Relaxed surfaces of YZrScB6 (P6mm)

Miller indices refer to the conventional cell with roughly a = 3.2 Å, c = 11.0 Å. A slab's termination, or an adsorbate's site, needn't be the most stable one. Unless it was free, the lattice is the bulk crystal's, which may come from another functional.

A (0001) slab (12 B, 2 Sc, 2 Y and 2 Zr atoms), relaxed in r2SCAN with the first 8 atoms held:
18
Lattice="3.1936 0 0 0 5.5315 0 0 0 26.2866" pbc="T T F"
Zr 0 0 11.386
Zr 1.597 2.766 11.386
B 1.597 0.922 13.162
B 0 1.844 13.162
B 0 3.688 13.162
B 1.597 4.61 13.162
Sc 0 0 14.933
Sc 1.597 2.766 14.933
Y 0 0 7.82
B 1.597 0.948 9.638
B 1.597 4.583 9.638
B 0 1.854 9.656
B 0 3.678 9.656
B 1.597 0.915 16.644
B 0 1.809 16.642
B 0 3.723 16.642
B 1.597 4.617 16.644
Y 1.597 2.766 18.456

A (0001) slab (6 B, 1 Sc, 1 Y and 1 Zr atoms), relaxed in r2SCAN with the first 3 atoms held:
9
Lattice="3.1936 0 0 -1.5968 2.7658 0 0 0 24.3074" pbc="T T F"
B 1.597 0.922 11.183
B 0 1.844 11.183
Sc 0 0 12.953
B 1.597 0.922 7.754
B 0 1.844 7.754
Zr 0 0 9.361
B 1.597 0.922 14.693
B 0 1.844 14.693
Y 0 0 16.609

A (10-13) slab (30 B, 5 Sc, 5 Y and 5 Zr atoms), relaxed in r2SCAN with the first 13 atoms held:
45
Lattice="3.1936 0 0 1.5968 13.7677 0 0 0 25.0417" pbc="T T F"
B 1.597 13.717 10.693
B 3.194 9.231 10.771
B 1.597 3.295 12.064
B 3.194 8.12 12.242
B 1.597 12.606 12.164
Sc 1.597 0.806 12.495
Y 3.194 5.429 12.52
Zr 1.597 10.077 12.565
B 3.194 2.739 12.8
B 3.194 12.05 12.9
B 1.597 7.564 12.978
B 3.194 1.628 14.271
B 3.194 10.939 14.371
B 1.597 6.681 7.901
Y 3.194 8.86 7.924
B 3.194 2.201 8.009
B 3.194 11.588 8.036
Sc 1.597 4.118 8.062
Zr 1.597 13.409 8.155
B 3.194 6.142 8.362
B 1.597 1.639 8.499
B 1.597 10.981 8.605
B 3.194 4.937 9.864
B 1.597 0.479 9.972
B 1.597 9.778 10.015
Sc 3.194 2.472 10.346
Y 1.597 7.141 10.338
Zr 3.194 11.732 10.408
B 1.597 4.415 10.585
B 1.597 6.46 14.474
Sc 1.597 12.899 14.638
Y 1.597 3.721 14.706
Zr 3.194 8.425 14.715
B 1.597 1.107 15.025
B 1.597 10.39 15.098
B 3.194 5.918 15.188
B 3.194 13.663 16.445
B 1.597 9.214 16.539
B 3.194 4.733 16.693
Sc 3.194 11.239 16.938
Zr 1.597 6.762 16.978
B 1.597 13.085 16.96
Y 3.194 1.999 17.111
B 1.597 4.179 17.149
B 3.194 8.616 17.095

A (11-26) slab (54 B, 9 Sc, 9 Y and 9 Zr atoms), relaxed in r2SCAN with the first 27 atoms held:
81
Lattice="5.5315 0 0 0 14.5773 0 0 0 25.1217" pbc="T T F"
Sc 0 1.286 11.33
B 0.922 3.637 11.26
B 4.61 3.637 11.26
Y 0 6.177 11.357
Zr 0 11.091 11.405
B 0.922 13.48 11.37
B 4.61 13.48 11.37
B 0.922 8.718 11.454
B 4.61 8.718 11.454
Sc 2.766 0.237 12.533
B 1.844 2.587 12.464
B 3.688 2.587 12.464
Y 2.766 5.127 12.56
Zr 2.766 10.042 12.609
B 1.844 12.43 12.573
B 3.688 12.43 12.573
B 1.844 7.669 12.658
B 3.688 7.669 12.658
B 0.922 1.538 13.667
B 4.61 1.538 13.667
Sc 0 13.765 13.736
Y 0 4.078 13.764
Zr 0 8.992 13.812
B 0.922 11.381 13.776
B 4.61 11.381 13.776
B 0.922 6.619 13.861
B 4.61 6.619 13.861
Sc 2.766 4.39 7.746
Y 2.766 9.574 7.662
B 1.972 6.673 7.891
B 3.559 6.673 7.891
Zr 2.766 14.278 7.861
B 1.952 2.02 8.016
B 3.579 2.02 8.016
B 1.923 11.975 8.06
B 3.608 11.975 8.06
Sc 0 3.317 8.877
B 0.894 5.734 8.854
B 4.638 5.734 8.854
Y 0 8.291 8.866
B 0.908 0.959 8.96
B 4.623 0.959 8.96
B 0.929 10.859 9.03
B 4.602 10.859 9.03
Zr 0 13.179 8.975
B 1.846 4.681 10.062
B 3.685 4.681 10.062
Sc 2.766 2.332 10.214
Y 2.766 7.286 10.211
B 1.842 9.771 10.216
B 3.689 9.771 10.216
B 1.853 14.525 10.189
B 3.678 14.525 10.189
Zr 2.766 12.142 10.297
Sc 2.766 12.699 14.836
B 1.848 0.488 14.907
B 3.684 0.488 14.907
Y 2.766 2.98 14.919
Zr 2.766 7.945 14.916
B 1.841 10.331 14.967
B 3.691 10.331 14.967
B 1.855 5.569 15.052
B 3.676 5.569 15.052
B 0.904 14.011 16.093
B 4.627 14.011 16.093
B 0.929 9.263 16.166
B 4.602 9.263 16.166
Sc 0 11.682 16.159
Y 0 1.981 16.282
B 0.902 4.543 16.292
B 4.63 4.543 16.292
Zr 0 6.936 16.254
B 1.953 12.942 17.036
B 3.579 12.942 17.036
B 1.964 3.515 17.244
B 3.567 3.515 17.244
B 1.932 8.198 17.16
B 3.599 8.198 17.16
Sc 2.766 10.557 17.289
Zr 2.766 5.829 17.365
Y 2.766 0.741 17.498
